Relaxed structures: P63/mmc MgMoN2(0001) on P42/mnm TiO2(110)

8 cells of MgMoN2(0001) on 3 of TiO2(110), with [11-20] along [001]; the film is strained by +1.8% and −3.3% in the plane and +0.5% along its normal. The learned potential PET-MAD placed the film on the substrate, for up to three pairs of terminations. DFT then relaxed up to 6 Å on each side of the interface, with the rest of the substrate held and the rest of the film rigid, and the same atoms of each slab alone.

The interface (40 Mg, 40 Mo, 80 N, 72 O and 36 Ti atoms), relaxed in r2SCAN+rVV10:
268
Lattice="2.9574 0 0 0 19.463 0 0 0 60.48" pbc="T T F"
O 0.01 6.484 7.155
O 0.01 12.972 7.155
O 0.01 19.46 7.155
Ti 1.497 0.003 8.217
Ti 1.497 6.491 8.217
Ti 1.497 12.979 8.217
O 1.484 2.026 8.283
O 1.485 4.46 8.289
O 1.484 8.514 8.283
O 1.485 10.948 8.289
O 1.484 15.001 8.283
O 1.485 17.436 8.289
Ti 0.004 3.245 8.611
Ti 0.004 9.732 8.611
Ti 0.004 16.22 8.611
O 0 0.003 9.694
O 0 6.491 9.694
O 0 12.978 9.694
O 0 3.242 10.408
O 0 9.73 10.408
O 0 16.218 10.408
Ti 0.012 -0.001 11.546
Ti 0.012 6.487 11.546
Ti 0.012 12.974 11.546
O 1.478 1.298 11.655
O 1.478 5.187 11.655
O 1.478 7.786 11.655
O 1.478 11.675 11.655
O 1.478 14.273 11.655
O 1.478 18.162 11.655
Ti 1.478 3.243 11.766
Ti 1.478 9.731 11.766
Ti 1.478 16.218 11.766
O 0 3.244 12.942
O 0 9.732 12.942
O 0 16.219 12.942
O 0 0 13.646
O 0 6.488 13.646
O 0 12.975 13.646
Ti 1.479 0 14.916
O 1.479 1.974 14.916
Ti 0 3.244 14.916
O 1.479 4.514 14.916
Ti 1.479 6.488 14.916
O 1.479 8.462 14.916
Ti 0 9.732 14.916
O 1.479 11.001 14.916
Ti 1.479 12.975 14.916
O 1.479 14.949 14.916
Ti 0 16.219 14.916
O 1.479 17.489 14.916
O 0 0 16.186
O 0 6.488 16.186
O 0 12.975 16.186
O 0 3.244 16.89
O 0 9.732 16.89
O 0 16.219 16.89
Ti 0 0 18.16
O 1.479 1.27 18.16
Ti 1.479 3.244 18.16
O 1.479 5.218 18.16
Ti 0 6.488 18.16
O 1.479 7.758 18.16
Ti 1.479 9.732 18.16
O 1.479 11.705 18.16
Ti 0 12.975 18.16
O 1.479 14.245 18.16
Ti 1.479 16.219 18.16
O 1.479 18.193 18.16
O 0 3.244 19.43
O 0 9.732 19.43
O 0 16.219 19.43
O 0 0 20.134
O 0 6.488 20.134
O 0 12.975 20.134
Ti 1.479 0.006 21.343
Ti 1.479 12.971 21.337
O 1.479 1.961 21.391
Ti 2.956 3.234 21.409
Ti 1.479 6.483 21.353
O 1.479 8.456 21.443
Ti 2.955 9.73 21.378
O 1.479 11.005 21.426
O 1.479 14.915 21.419
Ti 2.955 16.218 21.362
O 1.478 17.506 21.424
O 1.479 4.542 21.465
O 2.957 0.044 22.749
O 2.957 12.9 22.746
O 2.957 6.553 22.767
O 0 16.188 23.347
O 0.001 3.145 23.39
O 2.957 9.757 23.462
Ti 2.955 13.001 24.533
Ti 2.956 19.412 24.546
Ti 2.957 6.453 24.554
Ti 1.484 16.189 24.59
Ti 1.485 3.264 24.699
Ti 1.475 9.747 24.714
O 1.478 5.197 24.814
O 1.477 14.2 24.79
O 1.478 18.16 24.796
O 1.478 1.134 25.109
O 1.477 7.721 25.124
O 1.476 11.743 25.165
O 0.001 3.094 25.917
O 2.954 16.192 25.894
O 2.956 9.704 26.102
Mg 1.47 2.03 27.243
Mg 1.473 8.376 27.158
Mg 1.471 11.44 27.252
Mg 1.472 16.449 27.342
N 2.95 12.321 28.44
N 2.95 7.59 28.496
N 2.95 17.26 28.55
N 1.471 0.279 28.563
N 2.949 2.648 28.574
N 1.471 5.128 28.619
N 1.472 9.932 28.602
N 1.471 14.839 28.59
Mo 2.95 5.881 29.709
Mo 1.471 13.189 29.716
Mo 2.949 1.02 29.797
Mo 1.471 3.478 29.794
Mo 1.471 8.333 29.821
Mo 2.95 10.735 29.812
Mo 2.95 15.604 29.805
Mo 1.471 18.081 29.764
N 2.95 12.387 31.032
N 1.471 0.21 31.087
N 2.949 2.653 31.087
N 1.471 5.085 31.082
N 2.95 7.499 31.072
N 1.471 9.945 31.116
N 1.471 14.785 31.083
N 2.95 17.253 31.072
Mg 1.471 1.848 32.399
Mg 2.95 4.282 32.394
Mg 1.471 6.703 32.391
Mg 2.95 9.135 32.416
Mg 1.471 11.586 32.389
Mg 2.95 14.003 32.392
Mg 1.471 16.443 32.391
Mg 2.95 18.872 32.4
N 2.95 1.037 33.759
N 1.471 3.47 33.759
N 2.95 5.903 33.759
N 1.471 8.336 33.759
N 2.95 10.768 33.759
N 1.471 13.201 33.759
N 2.95 15.634 33.759
N 1.471 18.067 33.759
Mo 1.468 0.223 35.057
Mo 2.947 2.656 35.057
Mo 1.468 5.089 35.057
Mo 2.947 7.522 35.057
Mo 1.468 9.955 35.057
Mo 2.947 12.388 35.057
Mo 1.468 14.82 35.057
Mo 2.947 17.253 35.057
N 2.95 1.036 36.354
N 1.471 3.469 36.354
N 2.95 5.902 36.354
N 1.471 8.335 36.354
N 2.95 10.768 36.354
N 1.471 13.201 36.354
N 2.95 15.634 36.354
N 1.471 18.067 36.354
Mg 1.472 1.838 37.694
Mg 2.95 4.271 37.694
Mg 1.472 6.704 37.694
Mg 2.95 9.137 37.694
Mg 1.472 11.569 37.694
Mg 2.95 14.002 37.694
Mg 1.472 16.435 37.694
Mg 2.95 18.868 37.694
N 1.473 0.208 39.037
N 2.951 2.641 39.037
N 1.473 5.074 39.037
N 2.951 7.507 39.037
N 1.473 9.94 39.037
N 2.951 12.373 39.037
N 1.473 14.805 39.037
N 2.951 17.238 39.037
Mo 2.955 1.022 40.334
Mo 1.476 3.455 40.334
Mo 2.955 5.888 40.334
Mo 1.476 8.321 40.334
Mo 2.955 10.754 40.334
Mo 1.476 13.186 40.334
Mo 2.955 15.619 40.334
Mo 1.476 18.052 40.334
N 1.473 0.209 41.631
N 2.952 2.642 41.631
N 1.473 5.075 41.631
N 2.952 7.508 41.631
N 1.473 9.941 41.631
N 2.952 12.373 41.631
N 1.473 14.806 41.631
N 2.952 17.239 41.631
Mg 1.472 1.84 42.974
Mg 2.951 4.273 42.974
Mg 1.472 6.706 42.974
Mg 2.951 9.139 42.974
Mg 1.472 11.571 42.974
Mg 2.951 14.004 42.974
Mg 1.472 16.437 42.974
Mg 2.951 18.87 42.974
N 2.95 1.037 44.315
N 1.471 3.47 44.315
N 2.95 5.903 44.315
N 1.471 8.336 44.315
N 2.95 10.768 44.315
N 1.471 13.201 44.315
N 2.95 15.634 44.315
N 1.471 18.067 44.315
Mo 1.468 0.223 45.612
Mo 2.947 2.656 45.612
Mo 1.468 5.089 45.612
Mo 2.947 7.522 45.612
Mo 1.468 9.955 45.612
Mo 2.947 12.388 45.612
Mo 1.468 14.82 45.612
Mo 2.947 17.253 45.612
N 2.95 1.036 46.909
N 1.471 3.469 46.909
N 2.95 5.902 46.909
N 1.471 8.335 46.909
N 2.95 10.768 46.909
N 1.471 13.201 46.909
N 2.95 15.634 46.909
N 1.471 18.067 46.909
Mg 1.473 1.837 48.254
Mg 2.952 4.276 48.258
Mg 1.473 6.703 48.254
Mg 2.952 9.142 48.258
Mg 1.473 11.568 48.254
Mg 2.952 14.007 48.258
Mg 1.473 16.434 48.254
Mg 2.952 18.873 48.258
N 1.475 0.215 49.597
N 2.953 2.63 49.561
N 1.475 5.081 49.597
N 2.953 7.496 49.561
N 1.475 9.947 49.597
N 2.953 12.361 49.561
N 1.475 14.813 49.597
N 2.953 17.227 49.561
Mo 2.955 1.031 50.9
Mo 1.477 3.436 50.851
Mo 2.955 5.896 50.9
Mo 1.477 8.301 50.851
Mo 2.955 10.762 50.9
Mo 1.477 13.167 50.851
Mo 2.955 15.628 50.9
Mo 1.477 18.033 50.851
N 2.953 2.653 52.09
N 2.953 7.518 52.09
N 2.953 12.384 52.09
N 2.953 17.25 52.09
N 1.475 0.196 52.155
N 1.475 5.061 52.155
N 1.475 9.927 52.155
N 1.475 14.793 52.155
Mg 2.954 4.259 53.349
Mg 2.954 9.125 53.349
Mg 2.954 13.991 53.349
Mg 2.954 18.857 53.349

The strained slab of P63/mmc MgMoN2(0001) alone (40 Mg, 40 Mo and 80 N atoms), relaxed in r2SCAN+rVV10:
160
Lattice="2.9574 0 0 0 19.463 0 0 0 40.32" pbc="T T F"
Mg 1.463 1.833 7.187
Mg 1.463 6.699 7.187
Mg 1.463 11.565 7.187
Mg 1.463 16.431 7.187
N 2.942 2.622 8.331
N 2.942 7.488 8.331
N 2.942 12.353 8.331
N 2.942 17.219 8.331
N 1.463 0.23 8.399
N 1.463 5.096 8.399
N 1.463 9.962 8.399
N 1.463 14.827 8.399
Mo 2.942 1.006 9.632
Mo 1.463 3.469 9.58
Mo 2.942 5.872 9.632
Mo 1.463 8.335 9.58
Mo 2.942 10.738 9.632
Mo 1.463 13.2 9.58
Mo 2.942 15.604 9.632
Mo 1.463 18.066 9.58
N 1.463 0.198 10.919
N 2.942 2.654 10.89
N 1.463 5.064 10.919
N 2.942 7.52 10.89
N 1.463 9.929 10.919
N 2.942 12.386 10.89
N 1.463 14.795 10.919
N 2.942 17.251 10.89
Mg 1.463 1.845 12.232
Mg 2.942 4.269 12.242
Mg 1.463 6.71 12.232
Mg 2.942 9.135 12.242
Mg 1.463 11.576 12.232
Mg 2.942 14 12.242
Mg 1.463 16.442 12.232
Mg 2.942 18.866 12.242
N 2.942 1.036 13.585
N 1.463 3.469 13.585
N 2.942 5.902 13.585
N 1.463 8.335 13.585
N 2.942 10.768 13.585
N 1.463 13.201 13.585
N 2.942 15.633 13.585
N 1.463 18.066 13.585
Mo 1.46 0.223 14.883
Mo 2.939 2.655 14.883
Mo 1.46 5.088 14.883
Mo 2.939 7.521 14.883
Mo 1.46 9.954 14.883
Mo 2.939 12.387 14.883
Mo 1.46 14.82 14.883
Mo 2.939 17.253 14.883
N 2.941 1.036 16.18
N 1.463 3.469 16.18
N 2.941 5.902 16.18
N 1.463 8.334 16.18
N 2.941 10.767 16.18
N 1.463 13.2 16.18
N 2.941 15.633 16.18
N 1.463 18.066 16.18
Mg 1.464 1.837 17.52
Mg 2.942 4.27 17.52
Mg 1.464 6.703 17.52
Mg 2.942 9.136 17.52
Mg 1.464 11.569 17.52
Mg 2.942 14.002 17.52
Mg 1.464 16.434 17.52
Mg 2.942 18.867 17.52
N 1.464 0.207 18.863
N 2.943 2.64 18.863
N 1.464 5.073 18.863
N 2.943 7.506 18.863
N 1.464 9.939 18.863
N 2.943 12.372 18.863
N 1.464 14.805 18.863
N 2.943 17.237 18.863
Mo 2.946 1.021 20.16
Mo 1.468 3.454 20.16
Mo 2.946 5.887 20.16
Mo 1.468 8.32 20.16
Mo 2.946 10.753 20.16
Mo 1.468 13.186 20.16
Mo 2.946 15.618 20.16
Mo 1.468 18.051 20.16
N 1.465 0.208 21.457
N 2.943 2.641 21.457
N 1.465 5.074 21.457
N 2.943 7.507 21.457
N 1.465 9.94 21.457
N 2.943 12.373 21.457
N 1.465 14.806 21.457
N 2.943 17.238 21.457
Mg 1.464 1.839 22.8
Mg 2.943 4.272 22.8
Mg 1.464 6.705 22.8
Mg 2.943 9.138 22.8
Mg 1.464 11.57 22.8
Mg 2.943 14.003 22.8
Mg 1.464 16.436 22.8
Mg 2.943 18.869 22.8
N 2.942 1.036 24.141
N 1.463 3.469 24.141
N 2.942 5.902 24.141
N 1.463 8.335 24.141
N 2.942 10.768 24.141
N 1.463 13.201 24.141
N 2.942 15.633 24.141
N 1.463 18.066 24.141
Mo 1.46 0.223 25.438
Mo 2.939 2.655 25.438
Mo 1.46 5.088 25.438
Mo 2.939 7.521 25.438
Mo 1.46 9.954 25.438
Mo 2.939 12.387 25.438
Mo 1.46 14.82 25.438
Mo 2.939 17.253 25.438
N 2.941 1.036 26.735
N 1.463 3.469 26.735
N 2.941 5.902 26.735
N 1.463 8.334 26.735
N 2.941 10.767 26.735
N 1.463 13.2 26.735
N 2.941 15.633 26.735
N 1.463 18.066 26.735
Mg 1.465 1.836 28.08
Mg 2.944 4.275 28.084
Mg 1.465 6.702 28.08
Mg 2.944 9.141 28.084
Mg 1.465 11.568 28.08
Mg 2.944 14.007 28.084
Mg 1.465 16.433 28.08
Mg 2.944 18.872 28.084
N 1.466 0.215 29.423
N 2.944 2.629 29.388
N 1.466 5.08 29.423
N 2.944 7.495 29.388
N 1.466 9.946 29.423
N 2.944 12.361 29.388
N 1.466 14.812 29.423
N 2.944 17.226 29.388
Mo 2.946 1.03 30.726
Mo 1.469 3.435 30.677
Mo 2.946 5.896 30.726
Mo 1.469 8.3 30.677
Mo 2.946 10.761 30.726
Mo 1.469 13.166 30.677
Mo 2.946 15.627 30.726
Mo 1.469 18.032 30.677
N 2.945 2.652 31.916
N 2.945 7.517 31.916
N 2.945 12.383 31.916
N 2.945 17.249 31.916
N 1.466 0.195 31.981
N 1.466 5.061 31.981
N 1.466 9.926 31.981
N 1.466 14.792 31.981
Mg 2.946 4.258 33.175
Mg 2.946 9.124 33.175
Mg 2.946 13.99 33.175
Mg 2.946 18.856 33.175
